Relaxed surfaces of Ca2Zr3O8 (R-3m)

Miller indices refer to the conventional cell with roughly a = 6.4 Å, c = 15.4 Å. A slab's termination, or an adsorbate's site, needn't be the most stable one. Unless it was free, the lattice is the bulk crystal's, which may come from another functional.

A (0001) slab (4 Ca, 16 O and 6 Zr atoms), relaxed in r2SCAN:
26
Lattice="6.4093 0 0 -3.2047 5.5507 0 0 0 24.8698" pbc="T T F"
Ca 0 0 7.914
O 1.707 0.985 8.729
O 4.702 0.985 8.729
O 3.205 3.58 8.729
O 0 3.7 8.735
Zr 3.205 0.006 9.797
Zr 1.607 2.773 9.797
Zr 4.802 2.773 9.797
O 3.205 1.85 10.823
O 0 2.043 10.952
O -1.436 4.529 10.952
O 1.436 4.529 10.952
Ca 0 0 12.113
Ca 0 3.7 12.757
O 0 1.658 13.917
O -1.769 4.722 13.917
O 1.769 4.722 13.917
O 3.205 1.85 14.046
Zr 1.607 0.928 15.073
Zr 4.802 0.928 15.073
Zr 3.205 3.695 15.073
O 0 0 16.135
O 3.205 0.121 16.141
O 1.707 2.715 16.141
O 4.702 2.715 16.141
Ca 0 3.7 16.956
